Relaxed structures from a DFT study of these cases:
- methoxo(methyl)bis(methylcyclopentadienyl)hafnium adsorbed on a full inhibitor layer of acetic acid (bound by AcOH → C2H3O2* + ½ H2; 7.6 per nm²) on bare Ru(0001)
- the reaction Hf(MeCp)2Me(OMe) → C14H19HfO* + H* (by C-H scission; Hf(MeCp)2Me(OMe) = methoxo(methyl)bis(methylcyclopentadienyl)hafnium) at a full inhibitor layer of acetic acid (bound by AcOH → C2H3O2* + ½ H2; 7.6 per nm²) on bare Ru(0001)
- the reaction [C2H3O2]* + Hf(MeCp)2Me(OMe) → Me* + [C2H3O2]Hf(MeCp)2(OMe)* (Hf(MeCp)2Me(OMe) = methoxo(methyl)bis(methylcyclopentadienyl)hafnium) at a full inhibitor layer of acetic acid (bound by AcOH → C2H3O2* + ½ H2; 7.6 per nm²) on bare Ru(0001)
- the reaction Hf(MeCp)2Me(OMe) → Hf(MeCp)2(OMe)* + Me* (Hf(MeCp)2Me(OMe) = methoxo(methyl)bis(methylcyclopentadienyl)hafnium) at a full inhibitor layer of acetic acid (bound by AcOH → C2H3O2* + ½ H2; 7.6 per nm²) on bare Ru(0001)
- methoxo(methyl)bis(methylcyclopentadienyl)hafnium adsorbed on a full inhibitor layer of acetic acid (bound by AcOH → C2H3O2* + ½ H2; 7.6 per nm²), less one molecule per cell, on bare Ru(0001)
- the reaction Hf(MeCp)2Me(OMe) → C14H19HfO* + H* (by C-H scission; Hf(MeCp)2Me(OMe) = methoxo(methyl)bis(methylcyclopentadienyl)hafnium) at a full inhibitor layer of acetic acid (bound by AcOH → C2H3O2* + ½ H2; 7.6 per nm²), less one molecule per cell, on bare Ru(0001)
- the reaction [C2H3O2]* + Hf(MeCp)2Me(OMe) → Me* + [C2H3O2]Hf(MeCp)2(OMe)* (Hf(MeCp)2Me(OMe) = methoxo(methyl)bis(methylcyclopentadienyl)hafnium) at a full inhibitor layer of acetic acid (bound by AcOH → C2H3O2* + ½ H2; 7.6 per nm²), less one molecule per cell, on bare Ru(0001)
- the reaction Hf(MeCp)2Me(OMe) → Hf(MeCp)2(OMe)* + Me* (Hf(MeCp)2Me(OMe) = methoxo(methyl)bis(methylcyclopentadienyl)hafnium) at a full inhibitor layer of acetic acid (bound by AcOH → C2H3O2* + ½ H2; 7.6 per nm²), less one molecule per cell, on bare Ru(0001)

They can include metastable forms and reference structures, such as a clean host or a free molecule. Learned potentials proposed many of the starting structures, and made any amorphous part.

A slab (C36H53HfO23Ru100), relaxed in r2SCAN+rVV10 with the first 50 atoms held:
213
Lattice="13.485 0 0 -6.7425 11.6784 0 0 0 30" pbc="T T F"
Ru 0 1.557 6
Ru 2.697 1.557 6
Ru 5.394 1.557 6
Ru 8.091 1.557 6
Ru 10.788 1.557 6
Ru -1.349 3.893 6
Ru 1.348 3.893 6
Ru 4.045 3.893 6
Ru 6.742 3.893 6
Ru 9.439 3.893 6
Ru -2.697 6.229 6
Ru 0 6.229 6
Ru 2.697 6.229 6
Ru 5.394 6.229 6
Ru 8.091 6.229 6
Ru -4.046 8.564 6
Ru -1.349 8.564 6
Ru 1.348 8.564 6
Ru 4.045 8.564 6
Ru 6.742 8.564 6
Ru -5.394 10.9 6
Ru -2.697 10.9 6
Ru 0 10.9 6
Ru 2.697 10.9 6
Ru 5.394 10.9 6
Ru 1.348 0.779 8.126
Ru 4.045 0.779 8.126
Ru 6.742 0.779 8.126
Ru 9.439 0.779 8.126
Ru 12.136 0.779 8.126
Ru 0 3.114 8.126
Ru 2.697 3.114 8.126
Ru 5.394 3.114 8.126
Ru 8.091 3.114 8.126
Ru 10.788 3.114 8.126
Ru -1.349 5.45 8.126
Ru 1.348 5.45 8.126
Ru 4.045 5.45 8.126
Ru 6.742 5.45 8.126
Ru 9.439 5.45 8.126
Ru -2.697 7.786 8.126
Ru 0 7.786 8.126
Ru 2.697 7.786 8.126
Ru 5.394 7.786 8.126
Ru 8.091 7.786 8.126
Ru -4.046 10.121 8.126
Ru -1.349 10.121 8.126
Ru 1.348 10.121 8.126
Ru 4.045 10.121 8.126
Ru 6.742 10.121 8.126
Ru 0.005 1.564 10.244
Ru 4.05 3.887 10.246
Ru 2.688 6.226 10.243
Ru 5.387 6.224 10.241
Ru -4.042 8.555 10.247
Ru 4.043 8.565 10.239
Ru 6.748 8.562 10.247
Ru -5.394 10.902 10.241
Ru 5.395 10.91 10.238
Ru 2.703 1.554 10.256
Ru 5.401 1.552 10.262
Ru 8.09 1.553 10.261
Ru 10.789 1.562 10.26
Ru -1.348 3.892 10.258
Ru 1.351 3.897 10.254
Ru 6.748 3.894 10.259
Ru 9.44 3.89 10.268
Ru -2.705 6.227 10.251
Ru -0.004 6.23 10.253
Ru 8.091 6.224 10.254
Ru -1.351 8.565 10.258
Ru 1.35 8.566 10.251
Ru -2.697 10.895 10.26
Ru -0.005 10.898 10.262
Ru 2.698 10.904 10.259
Ru 1.351 0.74 12.282
Ru 6.774 0.746 12.306
Ru 4.067 0.785 12.306
Ru 9.489 0.792 12.316
Ru 12.143 0.777 12.279
Ru 0.038 3.111 12.294
Ru 2.679 3.121 12.289
Ru 5.392 3.085 12.296
Ru 8.096 3.123 12.301
Ru 10.821 3.14 12.312
Ru -1.371 5.445 12.283
Ru 4.044 5.448 12.267
Ru 1.337 5.482 12.296
Ru 6.686 5.476 12.311
Ru 9.39 5.452 12.315
Ru -2.706 7.789 12.296
Ru 0.024 7.774 12.289
Ru 2.739 7.805 12.284
Ru 5.427 7.802 12.257
Ru 8.069 7.795 12.29
Ru -4.088 10.124 12.292
Ru -1.376 10.089 12.312
Ru 1.342 10.131 12.296
Ru 4.066 10.098 12.282
Ru 6.73 10.089 12.266
H 6.739 8.558 13.418
O 1.339 0.508 14.341
O 12.032 0.734 14.323
O 5.32 2.877 14.35
O 8.137 3.294 14.34
O -1.458 5.337 14.334
O 4.123 5.474 14.301
O 0.168 7.641 14.343
O -2.676 7.942 14.349
O 6.947 0.547 14.367
O 9.788 0.818 14.394
O 4.199 0.93 14.38
O 0.259 3.082 14.357
O 2.498 3.126 14.352
O 11.009 3.343 14.402
O 9.115 5.321 14.397
O 6.358 5.589 14.409
O 1.293 5.702 14.364
O 3 7.948 14.363
O -1.536 9.879 14.371
O 4.144 9.873 14.365
O -4.321 10.229 14.372
O 1.289 10.264 14.362
C 10.928 0.776 14.933
C 4.806 1.885 14.938
C 1.381 3.066 14.932
C 8.574 4.313 14.941
C -1.946 4.351 14.945
C 5.21 5.515 14.935
C 0.773 6.702 14.927
C -2.14 8.923 14.936
C 3.604 8.889 14.942
C -4.877 11.208 14.94
C 0.756 11.249 14.943
H 6.971 8.39 16.135
H 8.2 7.026 16.253
C 11.028 0.772 16.431
C 4.947 1.862 16.432
C 1.392 2.993 16.431
C 8.426 4.281 16.432
C -1.878 4.427 16.443
C 5.095 5.502 16.427
C 0.854 6.793 16.423
C 3.767 8.813 16.433
C -2.209 8.943 16.434
C -4.943 11.211 16.436
C 0.754 11.25 16.443
H 11.665 1.602 16.736
H 5.975 2.121 16.686
H -0.837 4.317 16.743
H 7.381 4.457 16.674
H 4.062 5.698 16.709
H 0.955 7.837 16.717
H 4.816 8.606 16.662
H 4.78 11.529 16.742
H 2.602 0.169 16.817
H 7.733 0.568 16.813
H 4.699 0.882 16.833
H 2.245 2.414 16.771
H 0.472 2.542 16.797
H 8.695 3.288 16.795
H 1.487 4.005 16.831
H 5.376 4.518 16.802
H -2.219 5.413 16.761
H 1.694 6.21 16.796
C 7.634 7.799 16.756
H -3.04 8.333 16.782
H -1.274 8.544 16.832
H -2.322 9.968 16.785
H -4.814 10.207 16.826
H 1.459 10.518 16.83
H -0.248 10.987 16.783
H -5.892 11.636 16.761
H 10.051 0.853 16.902
H 4.292 2.615 16.871
H 11.013 3.653 16.917
H 9.022 5.045 16.922
H 5.776 6.228 16.874
H -0.069 6.406 16.856
H 3.154 8.025 16.856
H 3.511 9.771 16.883
C 7.825 8.124 18.091
H 6.42 9.842 18.389
H 3.703 6.764 18.693
H 6.439 3.379 18.807
H 9.368 6.672 18.843
C 7.156 9.18 18.82
C 8.74 7.529 19.041
H 8.069 3.918 19.256
O 6.598 5.355 19.35
H 4.295 9.316 19.29
C 7.002 4.032 19.487
C 4.012 7.138 19.657
H 3.999 4.399 19.959
C 4.34 8.48 19.969
Hf 6.476 7.131 20.115
C 7.748 9.306 20.094
C -4.765 8.283 20.228
H 6.838 3.674 20.511
C 4.173 6.349 20.823
H 7.498 10.039 20.845
C 3.912 4.884 20.933
H -4.16 8.105 21.102
H 2.907 4.691 21.318
C 4.725 8.526 21.326
H 4.621 4.403 21.61
H 8.41 5.949 21.782
C 4.627 7.212 21.847
H 5.042 9.402 21.871
C 7.415 6.348 22.01
H 6.818 5.516 22.4
H 7.531 7.069 22.826
H 4.858 6.916 22.858

A slab (C36H53HfO23Ru100), relaxed in r2SCAN+rVV10 with the first 50 atoms held:
213
Lattice="13.485 0 0 -6.7425 11.6784 0 0 0 30" pbc="T T F"
Ru 0 1.557 6
Ru 2.697 1.557 6
Ru 5.394 1.557 6
Ru 8.091 1.557 6
Ru 10.788 1.557 6
Ru -1.349 3.893 6
Ru 1.348 3.893 6
Ru 4.045 3.893 6
Ru 6.742 3.893 6
Ru 9.439 3.893 6
Ru -2.697 6.229 6
Ru 0 6.229 6
Ru 2.697 6.229 6
Ru 5.394 6.229 6
Ru 8.091 6.229 6
Ru -4.046 8.564 6
Ru -1.349 8.564 6
Ru 1.348 8.564 6
Ru 4.045 8.564 6
Ru 6.742 8.564 6
Ru -5.394 10.9 6
Ru -2.697 10.9 6
Ru 0 10.9 6
Ru 2.697 10.9 6
Ru 5.394 10.9 6
Ru 1.348 0.779 8.126
Ru 4.045 0.779 8.126
Ru 6.742 0.779 8.126
Ru 9.439 0.779 8.126
Ru 12.136 0.779 8.126
Ru 0 3.114 8.126
Ru 2.697 3.114 8.126
Ru 5.394 3.114 8.126
Ru 8.091 3.114 8.126
Ru 10.788 3.114 8.126
Ru -1.349 5.45 8.126
Ru 1.348 5.45 8.126
Ru 4.045 5.45 8.126
Ru 6.742 5.45 8.126
Ru 9.439 5.45 8.126
Ru -2.697 7.786 8.126
Ru 0 7.786 8.126
Ru 2.697 7.786 8.126
Ru 5.394 7.786 8.126
Ru 8.091 7.786 8.126
Ru -4.046 10.121 8.126
Ru -1.349 10.121 8.126
Ru 1.348 10.121 8.126
Ru 4.045 10.121 8.126
Ru 6.742 10.121 8.126
Ru 0.004 1.563 10.246
Ru 4.051 3.889 10.247
Ru 2.689 6.225 10.244
Ru 5.387 6.224 10.243
Ru -4.041 8.555 10.247
Ru 4.044 8.565 10.239
Ru 6.747 8.562 10.247
Ru -5.395 10.902 10.242
Ru 5.395 10.911 10.239
Ru 2.702 1.554 10.255
Ru 5.4 1.552 10.261
Ru 8.089 1.555 10.259
Ru 10.79 1.562 10.26
Ru -1.348 3.892 10.258
Ru 1.351 3.897 10.254
Ru 6.747 3.894 10.26
Ru 9.44 3.89 10.268
Ru -2.704 6.227 10.251
Ru -0.004 6.23 10.253
Ru 8.091 6.224 10.255
Ru -1.35 8.565 10.259
Ru 1.35 8.567 10.252
Ru -2.697 10.895 10.259
Ru -0.004 10.898 10.262
Ru 2.697 10.904 10.258
Ru 1.351 0.739 12.284
Ru 6.773 0.748 12.304
Ru 4.066 0.784 12.304
Ru 9.486 0.792 12.31
Ru 12.142 0.777 12.286
Ru 0.038 3.11 12.294
Ru 2.679 3.121 12.287
Ru 5.392 3.084 12.297
Ru 8.096 3.125 12.304
Ru 10.82 3.141 12.312
Ru -1.37 5.445 12.284
Ru 4.045 5.449 12.272
Ru 1.338 5.481 12.297
Ru 6.687 5.476 12.312
Ru 9.391 5.453 12.314
Ru -2.705 7.79 12.298
Ru 0.026 7.774 12.292
Ru 2.738 7.806 12.282
Ru 5.427 7.802 12.258
Ru 8.069 7.795 12.289
Ru -4.087 10.122 12.29
Ru -1.376 10.09 12.311
Ru 1.342 10.132 12.298
Ru 4.065 10.1 12.282
Ru 6.73 10.089 12.267
H 6.734 8.558 13.42
O 1.333 0.496 14.345
O 12.015 0.741 14.338
O 5.315 2.871 14.349
O 2.502 3.122 14.348
O 8.146 3.298 14.346
O -1.448 5.334 14.334
O 4.131 5.471 14.312
O 0.181 7.638 14.348
O -2.663 7.941 14.35
O 6.939 0.552 14.361
O 9.77 0.828 14.377
O 4.191 0.926 14.377
O 0.263 3.075 14.357
O 11.017 3.341 14.403
O 9.127 5.324 14.391
O 6.366 5.577 14.413
O 1.303 5.697 14.364
O 3.01 7.944 14.357
O -1.527 9.88 14.369
O 4.146 9.874 14.365
O -4.317 10.222 14.368
O 1.288 10.271 14.369
C 10.904 0.799 14.932
C 4.793 1.883 14.936
C 1.386 3.054 14.929
C -1.92 4.341 14.945
C 8.595 4.313 14.943
C 5.221 5.493 14.942
C 0.795 6.702 14.929
C -2.117 8.917 14.936
C 3.628 8.876 14.935
C -4.888 11.19 14.939
C 0.749 11.257 14.942
H 8.157 6.996 16.175
H 6.915 8.354 16.252
C 10.944 0.811 16.433
C 4.921 1.864 16.431
C 1.407 2.959 16.427
C 8.48 4.292 16.437
C -1.806 4.395 16.441
C 5.118 5.44 16.436
C 0.914 6.809 16.422
C 3.806 8.776 16.424
C -2.154 8.926 16.434
C -4.984 11.164 16.433
C 0.738 11.278 16.442
H 5.961 2.065 16.687
H 2.234 2.331 16.742
H -0.751 4.346 16.699
H 7.462 4.553 16.713
H 4.074 5.528 16.731
H 1.087 7.849 16.694
H 4.804 9.122 16.695
H -5.955 11.549 16.744
H 2.528 0.139 16.848
H 7.835 0.568 16.795
H 4.614 0.904 16.839
H 11.892 1.22 16.775
H 10.11 1.386 16.831
H 0.47 2.551 16.799
H 8.688 3.286 16.801
H 1.561 3.958 16.841
H 5.501 4.483 16.787
H -2.188 5.356 16.787
H 1.727 6.184 16.787
C 7.651 7.747 16.765
H 3.656 7.755 16.762
H -2.894 8.221 16.803
H -1.165 8.654 16.807
H -2.386 9.929 16.791
H -4.831 10.155 16.804
H 1.353 10.48 16.848
H -0.288 11.144 16.783
H 4.114 11.462 16.79
H 4.31 2.659 16.859
H 11.148 3.579 16.921
H 9.139 5.013 16.906
H 5.732 6.222 16.891
H -0.022 6.489 16.883
H 3.078 9.421 16.92
C 8.001 8.022 18.08
H 6.765 3.268 18.543
H 9.597 6.519 18.579
H 6.656 9.728 18.635
C 9.014 7.374 18.887
C 7.437 9.045 18.934
H 4.479 8.531 18.981
H 4.086 5.89 19.184
O 6.966 5.181 19.251
H 5.344 3.898 19.393
C 6.444 3.897 19.381
C 4.635 7.935 19.865
C 4.402 6.546 19.981
Hf 6.873 6.913 20.147
C -4.354 8.056 20.11
C 8.163 9.091 20.14
H 6.789 3.423 20.308
H -3.664 7.819 20.903
H -5.486 9.775 20.96
C 5.087 8.403 21.127
C 4.736 6.159 21.296
H 5.335 9.426 21.371
H 8.87 5.655 21.63
H 4.705 5.154 21.692
C 7.922 6.092 21.961
C 5.142 7.311 22.02
H 7.332 5.279 22.399
H 8.154 6.795 22.767
C 5.444 7.38 23.478
H 6.099 8.22 23.711
H 5.922 6.469 23.836
H 4.518 7.515 24.045

A slab (C22H33O22Ru100), relaxed in r2SCAN+rVV10 with the first 50 atoms held:
177
Lattice="13.485 0 0 -6.7425 11.6784 0 0 0 25" pbc="T T F"
Ru 0 1.557 6
Ru 2.697 1.557 6
Ru 5.394 1.557 6
Ru 8.091 1.557 6
Ru 10.788 1.557 6
Ru -1.349 3.893 6
Ru 1.348 3.893 6
Ru 4.045 3.893 6
Ru 6.742 3.893 6
Ru 9.439 3.893 6
Ru -2.697 6.229 6
Ru 0 6.229 6
Ru 2.697 6.229 6
Ru 5.394 6.229 6
Ru 8.091 6.229 6
Ru -4.046 8.564 6
Ru -1.349 8.564 6
Ru 1.348 8.564 6
Ru 4.045 8.564 6
Ru 6.742 8.564 6
Ru -5.394 10.9 6
Ru -2.697 10.9 6
Ru 0 10.9 6
Ru 2.697 10.9 6
Ru 5.394 10.9 6
Ru 1.348 0.779 8.126
Ru 4.045 0.779 8.126
Ru 6.742 0.779 8.126
Ru 9.439 0.779 8.126
Ru 12.136 0.779 8.126
Ru 0 3.114 8.126
Ru 2.697 3.114 8.126
Ru 5.394 3.114 8.126
Ru 8.091 3.114 8.126
Ru 10.788 3.114 8.126
Ru -1.349 5.45 8.126
Ru 1.348 5.45 8.126
Ru 4.045 5.45 8.126
Ru 6.742 5.45 8.126
Ru 9.439 5.45 8.126
Ru -2.697 7.786 8.126
Ru 0 7.786 8.126
Ru 2.697 7.786 8.126
Ru 5.394 7.786 8.126
Ru 8.091 7.786 8.126
Ru -4.046 10.121 8.126
Ru -1.349 10.121 8.126
Ru 1.348 10.121 8.126
Ru 4.045 10.121 8.126
Ru 6.742 10.121 8.126
Ru 0.004 1.562 10.248
Ru 2.69 6.225 10.25
Ru 5.388 6.225 10.247
Ru -4.045 8.557 10.247
Ru 4.048 8.565 10.243
Ru 6.746 8.563 10.243
Ru -5.394 10.899 10.244
Ru 5.396 10.906 10.241
Ru 2.703 1.553 10.259
Ru 5.399 1.553 10.263
Ru 8.09 1.555 10.26
Ru 10.79 1.56 10.261
Ru -1.349 3.892 10.257
Ru 1.352 3.897 10.256
Ru 4.052 3.89 10.253
Ru 6.747 3.894 10.261
Ru 9.438 3.889 10.268
Ru -2.704 6.227 10.25
Ru -0.002 6.231 10.254
Ru 8.088 6.227 10.254
Ru -1.35 8.566 10.259
Ru 1.352 8.567 10.254
Ru -2.699 10.895 10.261
Ru -0.004 10.898 10.263
Ru 2.698 10.903 10.259
Ru 5.429 7.802 12.245
Ru 6.73 10.088 12.25
Ru 1.35 0.739 12.288
Ru 6.772 0.748 12.307
Ru 4.065 0.783 12.307
Ru 9.484 0.789 12.311
Ru 12.141 0.775 12.286
Ru 0.036 3.11 12.294
Ru 2.677 3.121 12.291
Ru 5.393 3.084 12.301
Ru 8.095 3.125 12.305
Ru 10.818 3.141 12.311
Ru -1.37 5.444 12.282
Ru 4.047 5.449 12.284
Ru 1.337 5.482 12.301
Ru 6.689 5.49 12.312
Ru 9.393 5.453 12.309
Ru -2.705 7.789 12.294
Ru 0.023 7.775 12.29
Ru 2.741 7.806 12.29
Ru 8.066 7.796 12.269
Ru -4.098 10.114 12.293
Ru -1.379 10.092 12.311
Ru 1.342 10.133 12.299
Ru 4.076 10.093 12.288
O 12.013 0.741 14.34
O -1.451 5.332 14.334
O 4.148 5.477 14.341
O 0.165 7.642 14.344
O 1.321 0.481 14.359
O 6.929 0.547 14.365
O 9.768 0.821 14.381
O 4.179 0.931 14.382
O 5.309 2.876 14.36
O 0.251 3.072 14.358
O 2.489 3.123 14.354
O 8.134 3.319 14.353
O 11.007 3.342 14.402
O 9.125 5.341 14.385
O 1.295 5.704 14.372
O 6.382 5.658 14.409
O -2.674 7.935 14.35
O 3.002 7.954 14.376
O -1.553 9.884 14.376
O 4.187 9.854 14.369
O -4.413 10.16 14.374
O 1.282 10.268 14.372
C 10.902 0.802 14.933
C 4.767 1.896 14.942
C 1.372 3.049 14.932
C -1.926 4.339 14.944
C 8.563 4.35 14.937
C 0.776 6.707 14.93
C -2.139 8.915 14.936
C 3.632 8.88 14.949
C -4.991 11.129 14.942
C 0.727 11.246 14.945
C 5.242 5.565 14.952
C 10.948 0.827 16.433
C 4.843 1.899 16.443
C 1.389 2.931 16.428
C -1.825 4.398 16.44
C 8.407 4.356 16.431
C 0.872 6.821 16.425
C 3.787 8.818 16.444
C -2.193 8.932 16.436
C -5.219 11.032 16.424
C 0.684 11.249 16.444
C 5.176 5.581 16.454
H 5.882 2.043 16.74
H 2.147 2.209 16.723
H 7.395 4.042 16.674
H -0.779 4.522 16.709
H 1.106 7.852 16.685
H 4.824 9.029 16.71
H -5.195 9.992 16.742
H -6.174 11.493 16.675
H 7.856 0.501 16.816
H 10.081 1.348 16.834
H 11.871 1.301 16.764
H 0.418 2.619 16.801
H 4.258 2.735 16.827
H 5.46 4.597 16.826
H -2.369 5.277 16.791
H 8.616 5.337 16.849
H 4.158 5.788 16.776
H 1.636 6.151 16.815
H 3.486 7.85 16.83
H -2.87 8.162 16.801
H -1.19 8.756 16.826
H -2.519 9.915 16.776
H -0.359 11.206 16.759
H 4.199 11.478 16.801
H 4.465 0.966 16.855
H 11.265 3.503 16.909
H 9.088 3.62 16.859
H 1.657 3.898 16.859
H 5.874 6.311 16.863
H -0.094 6.573 16.866
H 3.165 9.59 16.898
H 1.218 10.395 16.854
H -4.429 11.575 16.947

A slab (C36H53HfO23Ru100, net moment 1 μB), relaxed in r2SCAN+rVV10 with the first 50 atoms held:
213
Lattice="13.485 0 0 -6.7425 11.6784 0 0 0 30" pbc="T T F"
Ru 0 1.557 6
Ru 2.697 1.557 6
Ru 5.394 1.557 6
Ru 8.091 1.557 6
Ru 10.788 1.557 6
Ru -1.349 3.893 6
Ru 1.348 3.893 6
Ru 4.045 3.893 6
Ru 6.742 3.893 6
Ru 9.439 3.893 6
Ru -2.697 6.229 6
Ru 0 6.229 6
Ru 2.697 6.229 6
Ru 5.394 6.229 6
Ru 8.091 6.229 6
Ru -4.046 8.564 6
Ru -1.349 8.564 6
Ru 1.348 8.564 6
Ru 4.045 8.564 6
Ru 6.742 8.564 6
Ru -5.394 10.9 6
Ru -2.697 10.9 6
Ru 0 10.9 6
Ru 2.697 10.9 6
Ru 5.394 10.9 6
Ru 1.348 0.779 8.126
Ru 4.045 0.779 8.126
Ru 6.742 0.779 8.126
Ru 9.439 0.779 8.126
Ru 12.136 0.779 8.126
Ru 0 3.114 8.126
Ru 2.697 3.114 8.126
Ru 5.394 3.114 8.126
Ru 8.091 3.114 8.126
Ru 10.788 3.114 8.126
Ru -1.349 5.45 8.126
Ru 1.348 5.45 8.126
Ru 4.045 5.45 8.126
Ru 6.742 5.45 8.126
Ru 9.439 5.45 8.126
Ru -2.697 7.786 8.126
Ru 0 7.786 8.126
Ru 2.697 7.786 8.126
Ru 5.394 7.786 8.126
Ru 8.091 7.786 8.126
Ru -4.046 10.121 8.126
Ru -1.349 10.121 8.126
Ru 1.348 10.121 8.126
Ru 4.045 10.121 8.126
Ru 6.742 10.121 8.126
Ru 0.004 1.563 10.246
Ru 4.051 3.888 10.248
Ru 2.689 6.225 10.244
Ru 5.387 6.224 10.243
Ru -4.041 8.555 10.248
Ru 4.043 8.565 10.239
Ru 6.747 8.562 10.246
Ru -5.395 10.902 10.242
Ru 5.395 10.911 10.239
Ru 2.702 1.554 10.255
Ru 5.4 1.552 10.261
Ru 8.089 1.555 10.26
Ru 10.79 1.562 10.261
Ru -1.349 3.893 10.258
Ru 1.351 3.897 10.254
Ru 6.747 3.894 10.261
Ru 9.44 3.89 10.268
Ru -2.704 6.227 10.252
Ru -0.004 6.23 10.253
Ru 8.091 6.224 10.255
Ru -1.35 8.565 10.259
Ru 1.35 8.566 10.252
Ru -2.697 10.895 10.259
Ru -0.004 10.898 10.262
Ru 2.697 10.904 10.258
Ru 1.351 0.739 12.283
Ru 6.773 0.747 12.304
Ru 4.065 0.783 12.303
Ru 9.485 0.792 12.31
Ru 12.142 0.777 12.286
Ru 0.038 3.11 12.294
Ru 2.679 3.121 12.287
Ru 5.392 3.084 12.298
Ru 8.096 3.124 12.303
Ru 10.82 3.141 12.312
Ru -1.37 5.445 12.284
Ru 4.046 5.449 12.271
Ru 1.338 5.481 12.297
Ru 6.688 5.477 12.313
Ru 9.392 5.454 12.315
Ru -2.705 7.79 12.299
Ru 0.025 7.774 12.291
Ru 2.738 7.805 12.282
Ru 5.428 7.803 12.257
Ru 8.068 7.796 12.288
Ru -4.087 10.121 12.291
Ru -1.375 10.091 12.31
Ru 1.342 10.132 12.298
Ru 4.065 10.1 12.282
Ru 6.73 10.089 12.266
H 6.735 8.558 13.422
O 1.335 0.498 14.346
O 12.015 0.742 14.341
O 8.146 3.296 14.348
O -1.448 5.335 14.336
O 4.128 5.469 14.312
O 0.181 7.639 14.349
O 6.94 0.55 14.363
O 9.77 0.829 14.379
O 4.19 0.923 14.377
O 5.315 2.869 14.354
O 0.262 3.076 14.358
O 2.501 3.122 14.351
O 11.016 3.342 14.404
O 9.126 5.324 14.397
O 6.364 5.582 14.421
O 1.303 5.698 14.366
O -2.662 7.943 14.355
O 3.013 7.943 14.36
O -1.525 9.882 14.369
O 4.147 9.875 14.367
O -4.322 10.219 14.375
O 1.29 10.27 14.371
C 10.904 0.801 14.933
C 4.793 1.879 14.937
C 1.384 3.057 14.93
C -1.922 4.341 14.946
C 8.595 4.311 14.945
C 5.217 5.491 14.943
C 0.795 6.704 14.929
C -2.112 8.918 14.937
C 3.632 8.876 14.936
C -4.889 11.193 14.941
C 0.751 11.256 14.944
H 8.218 6.991 16.171
H 6.959 8.335 16.257
C 10.941 0.817 16.434
C 4.917 1.855 16.433
C 1.401 2.968 16.429
C 8.476 4.289 16.439
C -1.811 4.396 16.442
C 5.106 5.423 16.438
C 0.917 6.813 16.423
C 3.816 8.777 16.426
C -2.136 8.928 16.436
C -4.983 11.177 16.437
C 0.746 11.278 16.444
H 5.954 2.062 16.695
H -0.756 4.343 16.703
H 7.458 4.555 16.708
H 4.058 5.505 16.725
H 1.085 7.855 16.693
H 4.811 9.134 16.691
H -5.961 11.548 16.744
H 2.517 0.172 16.843
H 7.849 0.567 16.795
H 4.617 0.889 16.835
H 11.893 1.219 16.777
H 10.112 1.402 16.827
H 2.241 2.361 16.752
H 0.472 2.54 16.797
H 8.677 3.282 16.806
H 1.528 3.973 16.839
H 5.487 4.462 16.777
H -2.189 5.36 16.786
H 1.736 6.195 16.785
C 7.697 7.728 16.767
H 3.675 7.754 16.763
H -2.857 8.208 16.813
H -1.139 8.676 16.801
H -2.385 9.927 16.794
H -4.809 10.178 16.823
H 1.359 10.478 16.849
H -0.28 11.149 16.789
H 4.099 11.47 16.795
H 4.296 2.641 16.863
H 11.14 3.583 16.922
H 9.138 5.006 16.91
H 5.709 6.2 16.911
H -0.016 6.487 16.886
H 3.084 9.414 16.925
C 8.036 7.993 18.11
H 6.892 3.218 18.573
H 9.642 6.508 18.59
H 6.687 9.695 18.643
C 9.052 7.357 18.902
C 7.473 9.018 18.945
H 4.497 8.468 18.97
H 4.121 5.822 19.17
O 7.016 5.149 19.255
H 5.421 3.831 19.352
C 6.52 3.853 19.385
C 4.656 7.87 19.853
C 4.43 6.481 19.969
C -4.334 8.024 20.137
Hf 6.903 6.869 20.158
C 8.179 9.055 20.164
H 6.838 3.406 20.336
H -3.649 7.785 20.934
H -5.484 9.732 20.986
C 5.099 8.341 21.117
C 4.759 6.095 21.285
H 5.338 9.366 21.364
H 4.728 5.09 21.679
H 8.894 5.622 21.665
C 7.94 6.057 21.981
C 5.155 7.249 22.011
H 7.348 5.247 22.424
H 8.159 6.771 22.78
C 5.445 7.321 23.472
H 6.11 8.152 23.707
H 5.908 6.404 23.836
H 4.517 7.47 24.03
